Relaxed surfaces of Pt11Ge6 (Amm2)

Miller indices refer to the conventional cell with roughly a = 6.8 Å, b = 11.6 Å, c = 6.8 Å. A slab's termination, or an adsorbate's site, needn't be the most stable one. Unless it was free, the lattice is the bulk crystal's, which may come from another functional.

A (101) slab (30 Ge and 55 Pt atoms), relaxed in PBEsol with the first 26 atoms held:
85
Lattice="9.638 0 0 0 11.5652 0 0 0 25.2445" pbc="T T F"
Pt 6.197 2.098 10.749
Pt 6.197 9.467 10.749
Ge 3.632 1.923 10.895
Ge 8.464 3.86 10.907
Ge 8.464 7.705 10.907
Ge 3.632 9.643 10.895
Ge 0.22 0 11.928
Pt 2.082 5.783 12.057
Ge 4.755 5.783 12.218
Pt 7.33 0 12.478
Pt 4.399 0 12.58
Pt 6.692 4.225 12.575
Pt 6.692 7.34 12.575
Pt 1.996 1.558 12.696
Pt 1.996 10.007 12.696
Pt 8.888 2.389 12.916
Pt 8.888 9.176 12.916
Pt 3.831 3.685 13.158
Pt 3.831 7.88 13.158
Ge 6.098 1.923 13.316
Ge 1.266 3.86 13.304
Ge 1.266 7.705 13.304
Ge 6.098 9.643 13.316
Ge 7.492 5.783 14.337
Pt 9.354 0 14.466
Ge 2.388 0 14.627
Ge 4.417 0 7.163
Ge 9.108 5.783 7.358
Pt 6.69 5.783 7.541
Pt 2.056 0 7.742
Pt 6.358 1.447 7.843
Pt 6.358 10.118 7.843
Pt 8.795 0 7.914
Pt 1.361 4.3 7.949
Pt 1.361 7.265 7.949
Ge 0.707 1.982 8.066
Ge 5.552 3.729 8.122
Ge 5.552 7.836 8.122
Ge 0.707 9.583 8.066
Pt 3.43 2.329 8.366
Pt 8.179 3.571 8.396
Pt 8.179 7.994 8.396
Pt 3.43 9.237 8.366
Ge 2.628 5.783 9.462
Pt 4.476 0 9.679
Ge 7.116 0 9.786
Pt 0.001 5.783 10.01
Pt 9.091 1.6 10.202
Pt 6.805 5.783 10.244
Pt 9.091 9.965 10.202
Pt 4.405 4.242 10.259
Pt 4.405 7.323 10.259
Pt 1.617 3.369 10.543
Pt 1.617 8.196 10.543
Pt 4.932 5.783 14.928
Pt 4.36 1.537 14.995
Pt 2.046 5.783 14.962
Pt 4.36 10.029 14.995
Pt 9.306 4.295 15.137
Pt 9.306 7.27 15.137
Pt 6.539 3.452 15.28
Pt 6.539 8.113 15.28
Pt 1.458 2.071 15.512
Pt 1.458 9.494 15.512
Ge 8.502 1.939 15.689
Ge 3.603 3.881 15.73
Ge 3.603 7.684 15.73
Ge 8.502 9.626 15.689
Pt 6.894 5.783 16.97
Ge 4.624 0 17.134
Pt 6.638 1.414 17.24
Pt 6.638 10.152 17.24
Pt 1.635 4.161 17.254
Pt 1.635 7.404 17.254
Pt 2.163 0 17.434
Pt 8.976 0 17.413
Ge 9.428 5.783 17.533
Pt 3.862 2.383 17.642
Pt 3.862 9.182 17.642
Pt 8.502 3.501 17.834
Pt 8.502 8.064 17.834
Ge 5.921 3.706 17.873
Ge 5.921 7.859 17.873
Ge 0.846 1.969 18.079
Ge 0.846 9.596 18.079

A (111) slab (18 Ge and 33 Pt atoms), relaxed in PBEsol with the first 17 atoms held:
51
Lattice="6.6964 0 0 3.2906 9.0162 0 0 0 26.817" pbc="T T F"
Ge 3.54 0.161 11.625
Pt 2.43 2.483 11.558
Ge 3.372 6.753 11.839
Pt 6.133 6.758 11.833
Pt 1.075 0.011 11.949
Pt 4.463 4.462 12.346
Pt 5.535 1.734 12.441
Ge 6.86 4.05 12.381
Pt 8.372 8.011 13.147
Pt 2.007 5.2 13.67
Ge 3.54 2.796 13.86
Pt 1.075 2.5 14.061
Pt 4.463 6.626 14.182
Ge 0.286 0.131 14.331
Pt 2.762 0.08 14.392
Ge 6.86 6.659 14.594
Pt 5.081 1.484 15.259
Ge 3.735 1.153 7.348
Pt 5.73 6.136 7.313
Ge 6.883 3.942 7.396
Pt 4.495 3.512 7.522
Pt 7.811 7.875 7.62
Ge 3.567 7.489 7.662
Pt 6.325 0.896 7.834
Pt 2.211 5.309 8.014
Pt 1.859 2.487 8.41
Pt 5.409 8.784 9.032
Ge 6.87 6.617 9.448
Pt 4.353 6.199 9.699
Pt 4.416 1.44 9.796
Ge 3.535 3.862 9.787
Pt 6.106 3.76 9.949
Ge 6.99 1.43 10.142
Pt 8.363 5.241 10.817
Pt 9.293 7.74 16.064
Ge 6.743 3.111 16.219
Ge 3.574 5.45 16.168
Pt 2.858 3.067 16.256
Pt 7.756 5.399 16.478
Pt 5.534 7.153 16.692
Pt 1.104 0.801 16.814
Ge 3.511 0.433 16.953
Pt 5.206 4.363 17.677
Pt 5.409 1.542 18.168
Pt 7.768 7.641 18.315
Pt 7.768 3.119 18.496
Ge 3.367 8.416 18.597
Pt 2.822 5.38 18.824
Ge 3.496 2.945 18.899
Ge 7.069 5.4 19.187
Pt 5.018 6.762 19.249

A (231) slab (30 Ge and 55 Pt atoms), relaxed in PBEsol with the first 27 atoms held:
85
Lattice="9.5979 0 0 0.0803 11.6645 0 0 0 25.0787" pbc="T T F"
Pt 7.47 5.64 10.551
Ge 0.358 11.655 10.629
Pt 2.835 11.471 10.672
Ge 4.974 5.471 10.773
Ge 6.237 1.713 11.926
Ge 1.445 3.653 11.907
Ge 1.466 7.546 11.913
Ge 6.297 9.485 11.92
Pt 8.532 3.412 12.033
Pt 3.607 2.107 12.153
Pt 3.478 9.096 12.334
Pt 0.613 9.774 12.387
Pt 3.246 5.379 12.546
Pt 5.593 7.197 12.49
Pt 0.878 1.364 12.61
Pt 8.029 11.65 12.607
Pt 5.802 3.939 12.806
Pt 5.174 11.455 12.95
Ge 7.58 5.806 13.027
Pt 0.459 5.622 13.07
Ge 2.678 11.287 13.172
Ge 8.687 1.697 14.312
Ge 3.921 3.636 14.318
Ge 3.941 7.529 14.324
Ge 8.747 9.468 14.306
Pt 6.236 9.228 14.431
Pt 1.311 7.923 14.551
Ge 1.156 9.352 7.08
Ge 1.256 1.888 7.231
Ge 5.918 3.323 7.352
Ge 6.636 7.372 7.413
Pt 5.026 0.9 7.544
Pt 8.183 2.211 7.465
Pt 3.313 3.147 7.502
Pt 7.759 5.137 7.602
Pt 8.28 9.191 7.631
Pt 0.435 7.039 7.788
Pt 5.577 9.775 7.824
Pt 0.689 4.164 7.869
Pt 2.964 10.868 7.896
Ge 7.338 11.54 7.91
Ge 2.585 5.737 7.993
Pt 0.278 11.588 8.102
Pt 5.041 5.552 8.2
Ge 3.858 1.696 9.547
Ge 8.555 3.64 9.532
Pt 1.244 9.269 9.599
Ge 3.911 9.418 9.648
Ge 8.689 7.628 9.755
Pt 5.926 7.83 9.782
Pt 5.788 3.266 9.952
Pt 7.842 1.279 10.072
Pt 2.952 4.037 10.052
Pt 3.133 7.121 10.09
Pt 5.616 11.328 10.165
Pt 0.69 5.731 10.264
Pt 8.105 9.886 10.379
Pt 1.047 3.231 14.743
Pt 7.775 3.899 14.78
Pt 3.125 1.397 14.92
Pt 5.677 5.84 14.902
Pt 0.985 11.087 14.917
Pt 8.113 7.221 15.046
Pt 3.465 9.696 15.177
Pt 2.86 5.603 15.395
Ge 5.253 11.593 15.382
Ge 0.316 5.515 15.521
Pt 7.815 11.47 15.474
Pt 8.611 2.196 16.87
Pt 3.936 3.391 16.853
Ge 6.467 3.576 16.872
Pt 8.766 9.213 17.002
Ge 1.807 9.463 17.051
Ge 1.925 1.85 17.152
Ge 6.78 7.649 17.157
Pt 5.97 9.994 17.18
Pt 5.773 1.272 17.313
Pt 8.171 5.385 17.253
Pt 1.025 7.124 17.271
Pt 3.482 11.444 17.256
Pt 1.068 4.117 17.453
Pt 5.358 5.701 17.539
Pt 0.587 11.591 17.536
Ge 2.953 5.681 17.94
Ge 7.793 11.517 18.044

A (102) slab (24 Ge and 44 Pt atoms), relaxed in PBEsol with the first 26 atoms held:
68
Lattice="9.5979 0 0 2.63 9.2305 0 0 0 26.3442" pbc="T T F"
Pt 5.903 4.456 11.233
Ge 8.533 4.033 11.398
Ge 6.216 7.101 11.398
Pt 10.131 7.647 11.466
Ge 2.573 1.943 11.929
Pt 7.838 1.3 11.961
Pt 3.398 7.182 11.961
Pt 5.051 1.861 12.1
Pt 3.173 4.347 12.1
Ge 10.983 5.882 12.906
Ge 8.667 8.951 12.906
Pt 0.796 0.601 13.246
Pt 10.245 3.482 13.172
Pt 6.156 8.899 13.172
Pt 7.39 3.626 13.539
Pt 5.512 6.113 13.539
Ge 4.894 3.694 13.809
Pt 10.829 8.175 14.264
Ge 8.512 1.589 14.429
Ge 3.861 7.751 14.429
Pt 2.829 2.135 14.497
Pt 5.694 1.67 14.992
Pt 3.166 5.018 14.992
Ge 7.499 5.661 14.96
Pt 9.976 5.579 15.131
Pt 8.099 8.066 15.131
Ge 6.977 5.278 7.713
Ge 10.236 7.602 7.666
Pt 9.442 5.326 7.808
Pt 7.785 7.612 7.842
Pt 4.977 1.087 8.02
Ge 10.251 3.044 7.99
Ge 5.619 8.891 8.052
Pt 0.779 0.6 8.398
Pt 5.201 3.754 8.398
Pt 2.835 2.49 8.824
Pt 7.687 0.352 9.029
Pt 7.946 3.289 8.981
Pt 5.287 6.545 9.116
Pt 2.583 7.263 9.091
Ge 3.431 4.871 9.623
Ge 6.099 2.052 9.958
Pt 8.023 6.04 10.16
Pt 10.694 5.173 10.252
Pt 7.909 8.827 10.364
Pt 5.087 9.101 10.529
Pt 10.151 2.386 10.55
Ge 12.116 9.146 10.749
Ge 3.626 0.283 15.818
Ge 1.304 3.409 15.896
Pt 8.425 3.393 16.212
Pt 5.553 7.116 16.29
Pt 5.746 4.292 16.378
Pt 7.776 0.457 16.473
Pt 2.727 7.34 16.622
Ge 9.842 7.354 17.044
Pt 3.594 2.723 17.259
Ge 3.705 5.224 17.507
Pt 7.842 5.906 17.549
Ge 5.927 2.077 17.614
Pt 10.818 5.256 17.875
Pt 8.047 8.873 17.858
Ge 0.204 0.186 17.967
Pt 2.672 0.272 18.019
Pt 1.105 2.476 18.128
Pt 8.057 1.882 18.701
Ge 6.268 7.359 18.757
Ge 8.858 4.113 18.878
